Relaxed point defects in KNdS2 (R-3m)

Each is one defect in a periodic cell, named by the atoms that it adds and removes. Nearby atoms may have rearranged, and its site needn't be the most stable one. Unless it was free, the lattice is the bulk crystal's, which may come from another functional.

S in place of one Nd atom (K12Nd11S25, charge -3), loosely relaxed in r2SCAN+rVV10:
48
Lattice="-8.3415 2.408 -7.2859 -2.0854 -8.4279 -7.2859 -10.4268 1.204 7.2859" pbc="T T T"
Nd -10.393 -3.576 -10.923
S -10.379 -5.993 -9.365
S -6.228 -5.993 -9.417
S -12.434 -2.386 -9.374
S -8.3 -2.399 -9.417
K -16.672 -4.793 -7.326
K -10.348 -1.107 -7.285
K -12.411 -4.77 -7.24
K -8.358 -4.832 -7.189
K -4.286 -4.777 -7.214
K -6.278 -1.328 -7.215
K -14.475 -1.128 -7.243
S -8.103 -7.29 -5.26
S -10.364 -3.382 -5.258
S -18.736 -3.599 -5.186
S -14.546 -3.612 -5.213
S -4.103 -7.212 -5.139
S -6.235 -3.602 -5.113
S -12.456 0.028 -5.12
S -8.293 0.049 -5.141
S -11.716 -6.786 -4.169
Nd -16.652 -2.391 -3.67
Nd -14.402 -5.983 -3.633
Nd -6.332 -6.023 -3.588
Nd -12.422 -2.479 -3.63
Nd -8.38 -2.473 -3.589
Nd -4.129 -2.385 -3.62
Nd -10.389 1.221 -3.627
Nd -6.207 1.207 -3.635
Nd -14.611 1.315 -3.629
S -14.623 -1.218 -2.212
S -6.195 -1.153 -2.086
S -2.043 -1.184 -2.111
S -12.457 2.404 -2.051
S -8.128 -4.694 -1.969
S -10.399 -1.164 -2.048
S -12.712 -4.573 -1.876
S -16.575 2.108 -1.877
K -12.385 -7.151 -0.097
K -12.783 -0.167 -0.149
K -10.399 -3.622 -0.038
K -4.041 0.01 0.002
K -8.255 0.073 0.049
S -10.87 0.962 1.597
S -12.504 -2.413 2.138
S -8.316 -2.364 2.073
S -14.597 1.212 2.138
Nd -10.301 -1.057 3.647

S in place of one Nd atom (K12Nd11S25, charge +2, atomic moments summing to 0.6 μB), loosely relaxed in r2SCAN+rVV10:
48
Lattice="-8.3415 2.408 -7.2859 -2.0854 -8.4279 -7.2859 -10.4268 1.204 7.2859" pbc="T T T"
Nd -10.459 -3.633 -10.989
S -10.428 -6.028 -9.428
S -6.273 -6.022 -9.417
S -12.481 -2.391 -9.402
S -8.35 -2.435 -9.418
K -12.571 -4.812 -7.385
K -8.315 -4.809 -7.37
K -16.727 -4.802 -7.337
K -10.43 -1.182 -7.329
K -4.227 -4.797 -7.237
K -6.269 -1.262 -7.24
S -4.269 -7.208 -5.185
S -18.788 -3.621 -5.198
S -14.572 -3.629 -5.197
S -6.298 -3.639 -5.167
S -8.378 -0.089 -5.181
S -12.543 -0.021 -5.181
S -8.757 -7.006 -5.05
S -10.441 -4.103 -5.036
S -10.414 -6.035 -4.171
Nd -16.712 -2.432 -3.715
Nd -4.153 -2.401 -3.689
Nd -10.429 1.199 -3.684
Nd -6.285 1.181 -3.709
Nd -14.65 -5.963 -3.587
Nd -12.578 -2.411 -3.597
Nd -14.631 1.145 -3.592
Nd -6.257 -5.94 -3.518
Nd -8.269 -2.45 -3.519
S -10.454 -1.231 -2.162
S -2.063 -1.193 -2.165
S -12.545 2.39 -2.16
S -12.615 -4.757 -2.056
S -8.289 -4.792 -2.067
S -14.627 -1.23 -2.101
S -6.222 -1.187 -2.119
S -16.681 2.28 -2.07
K -8.361 -0.057 -0.097
K -10.426 -3.652 -0.043
K -6.245 -3.602 0
K -12.503 -0.002 -0.045
K -4.153 -0.022 -0.039
S -12.469 -2.364 2.086
S -8.339 -2.383 2.092
S -14.533 1.213 2.084
S -10.013 1.44 2.253
Nd -10.398 -1.282 3.706
K -10.415 1.197 7.261

S in place of one Nd atom (K12Nd11S25, charge -2, atomic moments summing to 0.7 μB), loosely relaxed in r2SCAN+rVV10:
48
Lattice="-8.3415 2.408 -7.2859 -2.0854 -8.4279 -7.2859 -10.4268 1.204 7.2859" pbc="T T T"
Nd -10.404 -3.591 -10.946
S -10.383 -5.997 -9.387
S -6.236 -5.999 -9.408
S -12.443 -2.388 -9.409
S -8.313 -2.407 -9.408
K -16.667 -4.769 -7.34
K -12.423 -4.72 -7.287
K -14.49 -1.139 -7.268
K -10.373 -1.132 -7.286
K -8.378 -4.846 -7.194
K -4.257 -4.775 -7.224
K -6.265 -1.303 -7.228
S -8.152 -7.303 -5.25
S -10.395 -3.413 -5.252
S -4.112 -7.211 -5.164
S -18.728 -3.592 -5.193
S -14.557 -3.621 -5.192
S -6.248 -3.609 -5.152
S -8.297 0.04 -5.162
S -12.463 0.027 -5.148
S -11.703 -6.759 -3.807
Nd -16.644 -2.388 -3.662
Nd -12.421 -2.435 -3.672
Nd -6.223 1.21 -3.659
Nd -14.572 1.29 -3.673
Nd -14.511 -5.993 -3.593
Nd -6.344 -6.02 -3.611
Nd -8.384 -2.486 -3.61
Nd -4.157 -2.403 -3.643
Nd -10.382 1.226 -3.639
S -14.597 -1.207 -2.153
S -10.401 -1.162 -2.067
S -6.2 -1.158 -2.124
S -2.092 -1.211 -2.107
S -12.46 2.405 -2.068
S -8.138 -4.701 -1.993
S -12.691 -4.622 -1.939
S -16.603 2.153 -1.944
K -12.433 -7.186 -0.055
K -10.375 -3.626 -0.051
K -12.655 -0.081 -0.091
K -8.212 0.023 -0.005
K -4.079 0.011 -0.002
S -10.613 1.092 1.749
S -12.482 -2.396 2.115
S -8.328 -2.372 2.094
S -14.572 1.223 2.116
Nd -10.359 -1.148 3.693

K in place of one S atom (K13Nd12S23, charge +1), loosely relaxed in r2SCAN+rVV10:
48
Lattice="-8.3415 2.408 -7.2859 -2.0854 -8.4279 -7.2859 -10.4268 1.204 7.2859" pbc="T T T"
Nd -10.43 -3.603 -10.989
S -6.247 -6.066 -9.402
S -12.519 -2.414 -9.418
S -8.378 -2.376 -9.402
K -10.417 -5.999 -7.448
K -16.746 -4.806 -7.31
K -13.002 -4.571 -7.304
K -7.863 -4.544 -7.287
K -10.438 -1.206 -7.314
S -8.373 -7.205 -5.272
S -10.429 -3.646 -5.269
S -4.168 -7.22 -5.206
S -18.788 -3.621 -5.17
S -12.52 -0.005 -5.188
S -8.337 -0.001 -5.204
S -14.683 -3.593 -5.126
S -6.167 -3.559 -5.141
Nd -14.579 -6.028 -3.65
Nd -6.247 -6.015 -3.687
Nd -12.529 -2.413 -3.668
Nd -8.333 -2.402 -3.685
Nd -14.612 1.192 -3.671
Nd -10.437 1.197 -3.728
Nd -6.25 1.2 -3.703
Nd -10.419 -6.014 -3.629
Nd -16.721 -2.427 -3.594
Nd -4.118 -2.377 -3.626
S -10.444 -1.219 -2.169
S -12.533 2.401 -2.171
S -12.501 -4.818 -2.138
S -8.327 -4.809 -2.138
S -14.601 -1.204 -2.122
S -6.263 -1.21 -2.132
S -2.046 -1.183 -2.105
S -16.678 2.42 -2.141
K -10.45 -3.662 -0.025
K -14.527 -3.606 -0.023
K -6.252 -3.613 -0.018
K -8.366 -0.531 -0.018
K -12.511 -0.001 -0.031
K -4.174 -0.013 -0.029
K -16.648 0.062 -0.025
S -10.378 1.235 2.011
S -12.502 -2.419 2.124
S -14.603 1.217 2.123
S -8.367 -2.489 2.154
Nd -10.424 -1.183 3.631
K -10.424 1.201 7.276

K in place of one S atom (K13Nd12S23, charge +3), loosely relaxed in r2SCAN+rVV10:
48
Lattice="-8.3415 2.408 -7.2859 -2.0854 -8.4279 -7.2859 -10.4268 1.204 7.2859" pbc="T T T"
Nd -10.422 -3.287 -11.228
S -6.388 -6.1 -9.374
S -12.412 -2.51 -9.397
S -8.48 -2.487 -9.378
K -10.474 -5.97 -8.866
K -20.838 -4.804 -7.266
K -16.67 -4.788 -7.306
K -4.181 -4.816 -7.293
K -10.425 -1.227 -7.294
K -6.261 -1.219 -7.294
K -8.043 -4.651 -7.071
K -12.837 -4.64 -7.076
S -12.682 -0.101 -5.283
S -8.339 -7.232 -5.203
S -10.433 -3.61 -5.209
S -4.095 -7.26 -5.1
S -18.841 -3.654 -5.077
S -14.69 -3.606 -5.053
S -6.164 -3.562 -5.073
S -8.334 0.076 -5.107
Nd -10.708 1.035 -3.971
Nd -5.985 1.047 -3.925
Nd -10.392 -6.001 -3.656
Nd -14.529 -6.028 -3.567
Nd -6.237 -6.033 -3.633
Nd -12.561 -2.458 -3.585
Nd -8.341 -2.39 -3.635
Nd -14.663 1.185 -3.585
Nd -16.736 -2.436 -3.534
Nd -4.151 -2.4 -3.524
S -10.395 -1.08 -2.159
S -12.379 2.37 -2.157
S -12.483 -4.816 -2.075
S -8.319 -4.807 -2.124
S -14.611 -1.213 -2.068
S -6.287 -1.081 -2.111
S -16.667 2.431 -2.074
S -2.065 -1.193 -2.046
K -12.454 0.038 -0.074
K -6.334 -3.657 -0.016
K -10.391 -3.611 -0.027
K -4.186 0.011 -0.002
K -8.34 -0.347 0.195
S -12.499 -2.221 2.028
S -14.441 1.125 2.038
S -10.397 1.222 2.092
S -8.383 -2.483 2.227
Nd -10.399 -1.138 3.717

K in place of one S atom (K13Nd12S23, charge +2, atomic moments summing to 0.3 μB), loosely relaxed in r2SCAN+rVV10:
48
Lattice="-8.3415 2.408 -7.2859 -2.0854 -8.4279 -7.2859 -10.4268 1.204 7.2859" pbc="T T T"
Nd -10.434 -3.517 -11.042
S -6.278 -6.082 -9.405
S -12.493 -2.434 -9.415
S -8.407 -2.397 -9.403
K -10.415 -5.999 -7.403
K -16.74 -4.795 -7.309
K -13.02 -4.567 -7.282
K -7.845 -4.535 -7.271
K -10.429 -1.2 -7.312
S -8.381 -7.201 -5.275
S -10.428 -3.655 -5.272
S -4.152 -7.23 -5.187
S -12.539 -0.016 -5.215
S -8.338 0.019 -5.186
S -18.805 -3.631 -5.147
S -14.689 -3.584 -5.113
S -6.16 -3.555 -5.125
Nd -6.177 1.15 -3.757
Nd -10.512 1.155 -3.784
Nd -6.246 -6.017 -3.695
Nd -12.542 -2.429 -3.658
Nd -8.334 -2.4 -3.695
Nd -14.632 1.189 -3.659
Nd -14.561 -6.018 -3.644
Nd -10.413 -6.011 -3.61
Nd -16.724 -2.429 -3.589
Nd -4.134 -2.387 -3.599
S -10.437 -1.191 -2.18
S -12.508 2.393 -2.18
S -12.499 -4.813 -2.128
S -8.318 -4.803 -2.14
S -14.604 -1.206 -2.12
S -6.268 -1.175 -2.129
S -2.044 -1.181 -2.116
S -16.674 2.418 -2.13
K -10.439 -3.661 -0.024
K -14.537 -3.61 -0.027
K -6.26 -3.618 -0.02
K -8.373 -0.55 0.003
K -12.514 -0.002 -0.047
K -4.165 -0.008 -0.027
K -16.655 0.053 -0.027
S -10.378 1.233 2.01
S -12.502 -2.383 2.096
S -14.57 1.203 2.095
S -8.363 -2.497 2.168
Nd -10.408 -1.174 3.639
K -10.425 1.203 7.28

K in place of one Nd atom (K13Nd11S24, charge -2), relaxed in r2SCAN+rVV10:
48
Lattice="-8.3415 2.408 -7.2859 -2.0854 -8.4279 -7.2859 -10.4268 1.204 7.2859" pbc="T T T"
Nd -10.428 -3.613 -10.933
S -10.429 -6.024 -9.385
S -6.284 -6.01 -9.411
S -12.472 -2.405 -9.398
S -8.349 -2.44 -9.412
K -16.706 -4.813 -7.332
K -4.238 -4.808 -7.268
K -6.277 -1.272 -7.271
K -14.514 -1.158 -7.265
K -10.402 -1.14 -7.307
K -12.483 -4.825 -7.246
K -8.379 -4.839 -7.244
S -8.154 -7.317 -5.263
S -10.412 -3.409 -5.263
S -4.14 -7.235 -5.168
S -18.761 -3.61 -5.192
S -14.605 -3.607 -5.209
S -6.259 -3.614 -5.17
S -8.33 0.028 -5.168
S -12.499 0.01 -5.149
Nd -14.548 -6.013 -3.665
Nd -16.677 -2.405 -3.651
K -10.425 -6.023 -3.645
Nd -6.302 -6.029 -3.627
Nd -12.484 -2.453 -3.647
Nd -8.372 -2.446 -3.627
Nd -4.17 -2.409 -3.645
Nd -14.626 1.246 -3.645
Nd -10.426 1.199 -3.643
Nd -6.253 1.201 -3.646
S -14.606 -1.215 -2.142
S -10.425 -1.195 -2.083
S -6.234 -1.175 -2.112
S -2.077 -1.205 -2.123
S -12.501 2.4 -2.087
S -12.695 -4.726 -2.028
S -8.153 -4.71 -2.011
S -16.695 2.203 -2.026
K -12.471 -7.203 -0.046
K -10.433 -3.642 -0.046
K -12.59 -0.049 -0.029
K -8.334 0.027 0.039
K -4.099 -0.01 -0.024
S -10.611 1.096 2.006
S -12.532 -2.438 2.108
S -8.339 -2.421 2.073
S -14.633 1.199 2.106
Nd -10.388 -1.169 3.62

K in place of one Nd atom (K13Nd11S24, charge -1, atomic moments summing to 0.6 μB), relaxed in r2SCAN+rVV10:
48
Lattice="-8.3415 2.408 -7.2859 -2.0854 -8.4279 -7.2859 -10.4268 1.204 7.2859" pbc="T T T"
Nd -10.428 -3.603 -10.932
S -10.42 -6.019 -9.387
S -6.275 -6.005 -9.418
S -12.473 -2.402 -9.39
S -8.341 -2.438 -9.414
K -16.699 -4.814 -7.324
K -12.492 -4.822 -7.256
K -8.37 -4.834 -7.253
K -6.29 -1.279 -7.252
K -14.526 -1.163 -7.269
K -10.389 -1.134 -7.326
K -4.247 -4.819 -7.248
S -8.151 -7.332 -5.257
S -10.425 -3.399 -5.263
S -4.149 -7.241 -5.162
S -18.769 -3.616 -5.19
S -14.602 -3.6 -5.203
S -6.265 -3.622 -5.164
S -12.497 0.02 -5.171
S -8.339 0.027 -5.165
Nd -14.574 -6.025 -3.688
Nd -16.693 -2.411 -3.67
Nd -12.498 -2.426 -3.656
K -10.424 -6.023 -3.645
Nd -6.276 -6.016 -3.604
Nd -8.353 -2.435 -3.615
Nd -4.17 -2.409 -3.646
Nd -14.61 1.218 -3.637
Nd -10.41 1.207 -3.623
Nd -6.252 1.19 -3.646
S -14.607 -1.225 -2.12
S -10.433 -1.205 -2.092
S -6.231 -1.182 -2.106
S -2.071 -1.198 -2.13
S -12.504 2.392 -2.091
S -12.698 -4.711 -2.034
S -8.165 -4.721 -2.017
S -16.681 2.191 -2.027
K -12.479 -7.208 -0.038
K -10.428 -3.638 -0.034
K -12.577 -0.045 -0.024
K -8.338 0.024 0.028
K -4.09 0.001 -0.045
S -10.6 1.106 2.011
S -12.535 -2.432 2.102
S -8.331 -2.411 2.083
S -14.632 1.195 2.098
Nd -10.408 -1.18 3.608

Nd in place of one S atom (K12Nd13S23, charge +1, atomic moments summing to 2 μB), loosely relaxed in r2SCAN+rVV10:
48
Lattice="-8.3415 2.408 -7.2859 -2.0854 -8.4279 -7.2859 -10.4268 1.204 7.2859" pbc="T T T"
Nd -10.672 -3.342 -11.342
S -6.411 -6.088 -9.444
S -12.494 -2.465 -9.392
S -8.48 -2.51 -9.44
Nd -9.161 -5.288 -9.336
K -16.683 -4.827 -7.27
K -4.276 -4.787 -7.318
K -10.495 -1.283 -7.285
K -6.284 -1.307 -7.319
K -14.597 -1.197 -7.261
K -8.403 2.379 -7.261
K -12.572 -4.835 -7.197
K -8.157 -4.707 -6.686
S -4.335 -7.236 -5.245
S -8.433 -0.132 -5.246
S -12.528 -0.006 -5.156
S -8.384 -7.244 -5.094
S -14.623 -3.617 -5.145
S -10.467 -3.639 -5.093
S -18.929 -3.701 -5.004
S -6.17 -3.559 -5.011
Nd -6.138 0.863 -4.064
Nd -16.702 -2.42 -3.65
Nd -10.46 1.185 -3.698
Nd -14.623 -6.029 -3.598
Nd -12.535 -2.408 -3.603
Nd -14.611 1.187 -3.601
Nd -10.479 -6.051 -3.545
Nd -6.302 -6.044 -3.545
Nd -8.387 -2.433 -3.545
Nd -4.125 -2.38 -3.546
S -14.649 -1.234 -2.101
S -10.426 -1.173 -2.096
S -6.296 -1.156 -2.11
S -12.485 2.395 -2.097
S -12.56 -4.809 -2.043
S -8.367 -4.83 -2.031
S -2.087 -1.205 -2.034
S -16.703 2.366 -2.039
K -12.424 0.047 -0.082
K -10.435 -3.603 0.017
K -4.271 -0.018 0.002
K -8.379 -0.045 0.09
S -12.526 -2.186 1.978
S -14.41 1.076 1.974
S -8.359 -2.427 2.144
S -10.431 1.201 2.195
Nd -10.446 -1.22 3.688

Nd in place of one S atom (K12Nd13S23, charge +3, atomic moments summing to 0.9 μB), loosely relaxed in r2SCAN+rVV10:
48
Lattice="-8.3415 2.408 -7.2859 -2.0854 -8.4279 -7.2859 -10.4268 1.204 7.2859" pbc="T T T"
Nd -10.393 -3.479 -11.519
S -12.437 -2.354 -9.494
S -6.311 -6.103 -9.331
S -13.915 -5.818 -9.3
S -8.723 -2.755 -9.301
Nd -11.192 -4.435 -8.444
K -16.66 -4.753 -7.34
K -14.613 -1.241 -7.29
K -10.432 -1.085 -7.229
K -8.004 -4.955 -7.094
K -13.406 -5.275 -6.536
S -10.596 -3.819 -5.551
S -4.172 -7.273 -5.333
S -18.68 -3.649 -5.233
S -6.147 -3.603 -5.177
S -12.543 -0.029 -5.164
S -8.249 -0.001 -5.217
S -8.288 -7.313 -5.117
S -14.771 -3.511 -4.941
Nd -10.424 1.105 -3.875
Nd -6.121 1.149 -3.778
Nd -6.19 -6.029 -3.704
Nd -8.285 -2.433 -3.723
Nd -4.116 -2.346 -3.703
Nd -14.673 1.113 -3.654
Nd -10.396 -6.098 -3.65
Nd -12.532 -2.449 -3.644
Nd -16.768 -2.43 -3.462
Nd -14.572 -6.043 -3.396
S -10.37 -1.214 -2.25
S -8.29 -4.828 -2.211
S -6.287 -1.204 -2.198
S -12.41 -4.809 -2.102
S -14.561 -1.196 -2.07
S -16.613 2.351 -2.063
S -2.107 -1.237 -2.027
K -14.545 -3.584 -0.058
K -10.303 -3.566 -0.075
K -12.413 0.001 -0.103
K -18.686 3.582 -0.054
K -4.251 -0.09 -0.011
K -16.63 -0.035 0.017
K -8.355 -0.156 0.056
S -12.445 -2.213 1.996
S -14.445 1.29 2.089
S -8.378 -2.469 2.244
S -10.395 0.998 2.297
Nd -10.446 -1.27 3.814

Nd in place of one S atom (K12Nd13S23, charge +5), loosely relaxed in r2SCAN+rVV10:
48
Lattice="-8.3415 2.408 -7.2859 -2.0854 -8.4279 -7.2859 -10.4268 1.204 7.2859" pbc="T T T"
S -12.202 -4.956 -12.141
Nd -10.104 -3.11 -11.535
Nd -11.679 -5.104 -9.531
S -12.324 -2.591 -9.457
S -8.55 -2.535 -9.405
S -6.365 -6.101 -9.302
K -16.614 -4.813 -7.266
K -14.726 -1.3 -7.289
K -10.404 -1.296 -7.292
K -6.246 -1.242 -7.278
K -8.202 -4.769 -7.127
K -12.794 -4.674 -6.688
S -12.735 -0.238 -5.317
S -18.704 -3.665 -5.162
S -8.288 -0.008 -5.153
S -8.301 -7.296 -5.143
S -10.42 -3.628 -5.122
S -6.145 -3.623 -5.132
S -14.723 -3.618 -4.944
Nd -10.677 0.742 -4.109
Nd -6.041 1.077 -3.796
Nd -6.372 -5.961 -3.74
Nd -14.716 1.094 -3.655
Nd -10.41 -6.039 -3.587
Nd -8.292 -2.427 -3.638
Nd -4.134 -2.335 -3.61
Nd -12.575 -2.524 -3.484
Nd -16.708 -2.447 -3.462
Nd -14.566 -6.04 -3.448
S -10.381 -1.116 -2.162
S -8.265 -4.859 -2.128
S -6.235 -1.174 -2.116
S -12.063 2.444 -2.108
S -12.46 -4.864 -1.982
S -2.091 -1.257 -1.998
S -14.587 -1.183 -2.028
S -16.592 2.388 -2.048
K -10.285 -3.563 -0.092
K -12.454 0.154 -0.089
K -14.598 -3.599 -0.002
K -4.209 -0.058 0.012
K -18.684 3.553 0.031
K -8.341 -0.198 0.139
S -12.429 -2.028 1.906
S -14.486 1.185 2.104
S -8.408 -2.477 2.235
S -10.408 1.225 2.183
Nd -10.374 -1.075 3.761

Nd in place of one S atom (K12Nd13S23, charge -1, atomic moments summing to 1 μB), loosely relaxed in r2SCAN+rVV10:
48
Lattice="-8.3415 2.408 -7.2859 -2.0854 -8.4279 -7.2859 -10.4268 1.204 7.2859" pbc="T T T"
Nd -10.394 -3.572 -10.948
S -12.549 -2.435 -9.428
S -8.379 -2.317 -9.385
S -6.334 -6.051 -9.328
Nd -8.764 -6.993 -8.317
K -16.687 -4.787 -7.366
K -12.55 -4.812 -7.296
K -10.526 -1.184 -7.344
K -8.286 -4.259 -7.135
S -8.371 -7.176 -5.398
S -18.791 -3.516 -5.329
S -8.457 -0.013 -5.338
S -4.115 -7.217 -5.161
S -14.657 -3.598 -5.211
S -10.475 -3.516 -5.196
S -12.518 0.008 -5.206
S -6.228 -3.531 -5.147
Nd -6.286 1.226 -4.031
Nd -10.467 -5.976 -3.761
Nd -14.667 -5.992 -3.657
Nd -6.277 -6.001 -3.708
Nd -12.597 -2.396 -3.674
Nd -4.167 -2.362 -3.651
Nd -14.617 1.216 -3.721
Nd -10.432 1.175 -3.656
Nd -16.781 -2.446 -3.64
Nd -8.381 -2.321 -3.642
S -12.549 -4.803 -2.154
S -8.38 -4.796 -2.187
S -12.528 2.426 -2.17
S -16.684 2.452 -2.19
S -14.677 -1.178 -2.139
S -10.532 -1.228 -2.131
S -2.104 -1.184 -2.128
S -6.299 -1.134 -2.063
K -12.502 -7.189 -0.083
K -10.481 -3.625 -0.07
K -12.583 0.015 -0.063
K -14.606 -3.589 -0.006
K -6.294 -3.623 -0.03
K -16.664 0.093 -0.048
K -8.823 -0.319 0.141
K -3.918 -0.094 0.068
S -14.534 1.174 2.012
S -8.365 -2.463 2.115
S -12.514 -2.39 2.079
S -10.51 1.23 2.088
Nd -10.461 -1.178 3.639

Nd in place of one S atom (K12Nd13S23, charge -3), loosely relaxed in r2SCAN+rVV10:
48
Lattice="-8.3415 2.408 -7.2859 -2.0854 -8.4279 -7.2859 -10.4268 1.204 7.2859" pbc="T T T"
Nd -10.448 -3.697 -11.009
S -6.217 -6.026 -9.384
S -12.549 -2.378 -9.388
S -8.328 -2.36 -9.378
Nd -10.472 -6.038 -9.084
K -16.694 -4.813 -7.323
K -10.453 -1.246 -7.33
K -12.742 -4.676 -7.177
K -8.141 -4.686 -7.189
S -4.251 -7.166 -5.363
S -8.328 -0.097 -5.359
S -18.69 -3.568 -5.322
S -8.329 -7.231 -5.2
S -10.431 -3.589 -5.195
S -6.209 -3.584 -5.183
S -12.506 0.007 -5.223
S -14.64 -3.594 -5.143
Nd -10.419 -6.016 -3.695
Nd -6.19 -6.044 -3.655
Nd -4.148 -2.395 -3.667
Nd -8.329 -2.332 -3.653
Nd -14.546 1.211 -3.652
Nd -6.333 1.229 -3.732
Nd -10.317 1.271 -3.716
Nd -14.634 -6.021 -3.642
Nd -16.764 -2.448 -3.618
Nd -12.482 -2.362 -3.649
S -8.335 -4.808 -2.152
S -12.498 -4.825 -2.141
S -14.588 -1.193 -2.121
S -10.444 -1.241 -2.096
S -6.244 -1.249 -2.105
S -2.087 -1.204 -2.101
S -16.685 2.426 -2.144
S -12.549 2.42 -2.102
K -14.556 -3.581 -0.034
K -10.432 -3.625 -0.034
K -6.267 -3.619 -0.014
K -16.636 0.023 -0.035
K -12.462 0.029 -0.024
K -4.226 0.007 -0.047
K -0.002 -0.002 -0.004
K -8.343 -0.262 0.101
S -12.501 -2.414 2.06
S -8.347 -2.45 2.135
S -14.59 1.214 2.06
S -10.416 1.216 2.093
Nd -10.451 -1.234 3.635

Nd in place of one S atom (K12Nd13S23, charge +2, atomic moments summing to 0.5 μB), loosely relaxed in r2SCAN+rVV10:
48
Lattice="-8.3415 2.408 -7.2859 -2.0854 -8.4279 -7.2859 -10.4268 1.204 7.2859" pbc="T T T"
Nd -10.471 -3.617 -11.442
S -6.197 -6.078 -9.408
S -12.406 -2.524 -9.348
S -8.451 -2.539 -9.342
Nd -10.416 -3.927 -8.158
K -16.75 -4.858 -7.319
K -14.607 -1.234 -7.283
K -6.25 -1.238 -7.255
K -13.097 -5.131 -7.121
K -7.731 -5.105 -7.089
K -10.384 -0.779 -7.147
S -10.423 -3.692 -5.361
S -4.275 -7.328 -5.266
S -18.724 -3.699 -5.24
S -8.323 -7.301 -5.142
S -14.648 -3.614 -5.139
S -6.175 -3.634 -5.083
S -12.538 -0.021 -5.146
S -8.314 0.053 -5.079
Nd -16.697 -2.473 -3.652
Nd -12.526 -2.432 -3.653
Nd -6.162 1.163 -3.655
Nd -14.574 -6.055 -3.614
Nd -10.412 -6.089 -3.649
Nd -6.262 -6.1 -3.601
Nd -8.304 -2.42 -3.641
Nd -4.131 -2.409 -3.622
Nd -14.654 1.129 -3.643
Nd -10.507 1.156 -3.631
S -12.468 -4.832 -2.148
S -8.337 -4.843 -2.147
S -14.624 -1.28 -2.124
S -10.421 -1.241 -2.145
S -6.27 -1.229 -2.115
S -2.068 -1.212 -2.116
S -12.59 2.331 -2.126
S -16.717 2.355 -2.118
K -14.528 -3.629 -0.042
K -10.392 -3.628 -0.049
K -12.545 -0.068 -0.048
K -4.224 -0.089 -0.024
K -8.342 -0.046 0.01
S -12.519 -2.321 2.039
S -8.388 -2.478 2.127
S -10.421 1.124 2.131
S -14.58 1.175 2.125
Nd -10.436 -1.227 3.63
K -10.401 1.191 7.243

Nd in place of one S atom (K12Nd13S23, charge +4, atomic moments summing to 0.3 μB), loosely relaxed in r2SCAN+rVV10:
48
Lattice="-8.3415 2.408 -7.2859 -2.0854 -8.4279 -7.2859 -10.4268 1.204 7.2859" pbc="T T T"
Nd -10.406 -3.484 -11.568
S -12.405 -2.314 -9.496
S -6.315 -6.099 -9.314
S -13.601 -5.726 -9.288
S -8.817 -2.84 -9.277
Nd -11.179 -4.321 -8.301
K -16.723 -4.711 -7.347
K -14.611 -1.249 -7.286
K -10.408 -1.02 -7.196
K -7.995 -4.983 -7.066
K -13.624 -5.418 -6.508
S -10.688 -3.867 -5.579
S -4.171 -7.262 -5.375
S -18.697 -3.631 -5.244
S -6.131 -3.612 -5.155
S -12.558 -0.012 -5.165
S -8.21 -0.007 -5.218
S -8.272 -7.329 -5.091
S -14.782 -3.486 -4.918
Nd -10.402 1.091 -3.916
Nd -6.085 1.163 -3.788
Nd -6.17 -6.04 -3.698
Nd -8.243 -2.415 -3.687
Nd -4.109 -2.294 -3.726
Nd -14.734 1.068 -3.709
Nd -10.385 -6.119 -3.633
Nd -12.546 -2.423 -3.639
Nd -16.785 -2.448 -3.453
Nd -14.572 -6.029 -3.37
S -10.356 -1.209 -2.27
S -8.27 -4.833 -2.22
S -6.271 -1.189 -2.192
S -12.403 -4.798 -2.108
S -14.588 -1.194 -2.077
S -16.622 2.325 -2.069
S -2.104 -1.237 -2.027
K -14.563 -3.574 -0.068
K -10.294 -3.566 -0.114
K -12.394 -0.04 -0.147
K -18.682 3.58 -0.061
K -4.254 -0.087 -0.012
K -16.611 -0.042 0.024
K -8.365 -0.144 0.057
S -12.449 -2.249 1.972
S -14.418 1.309 2.051
S -8.429 -2.501 2.227
S -10.381 0.975 2.325
Nd -10.458 -1.271 3.812

Nd in place of one S atom (K12Nd13S23, charge -2, atomic moments summing to 0.5 μB), loosely relaxed in r2SCAN+rVV10:
48
Lattice="-8.3415 2.408 -7.2859 -2.0854 -8.4279 -7.2859 -10.4268 1.204 7.2859" pbc="T T T"
Nd -10.445 -3.723 -11.007
S -6.247 -6.017 -9.388
S -12.541 -2.399 -9.387
S -8.336 -2.396 -9.384
Nd -10.432 -6.02 -9.24
K -16.686 -4.816 -7.315
K -10.448 -1.241 -7.324
K -12.703 -4.704 -7.195
K -8.168 -4.707 -7.195
S -4.25 -7.166 -5.348
S -18.691 -3.568 -5.317
S -8.331 -0.096 -5.345
S -8.344 -7.227 -5.203
S -10.434 -3.605 -5.2
S -6.22 -3.589 -5.179
S -12.472 0.026 -5.197
S -14.616 -3.595 -5.145
Nd -10.424 -6.016 -3.68
Nd -6.204 -6.039 -3.657
Nd -8.334 -2.349 -3.654
Nd -6.353 1.245 -3.729
Nd -10.289 1.288 -3.713
Nd -14.64 -6.019 -3.635
Nd -16.747 -2.439 -3.636
Nd -12.475 -2.36 -3.643
Nd -4.166 -2.404 -3.649
Nd -14.54 1.215 -3.646
S -12.507 -4.815 -2.142
S -8.339 -4.813 -2.149
S -14.586 -1.194 -2.128
S -10.426 -1.212 -2.098
S -6.262 -1.229 -2.101
S -2.09 -1.206 -2.105
S -16.68 2.416 -2.145
S -12.52 2.42 -2.104
K -14.566 -3.583 -0.03
K -10.43 -3.618 -0.028
K -6.256 -3.612 -0.008
K -16.645 0.016 -0.031
K -12.491 0.014 -0.013
K -4.216 0.004 -0.039
K -8.347 -0.208 0.087
S -12.511 -2.439 2.091
S -8.338 -2.427 2.134
S -14.619 1.219 2.088
S -10.434 1.206 2.097
Nd -10.45 -1.239 3.646
K -10.425 1.204 7.277
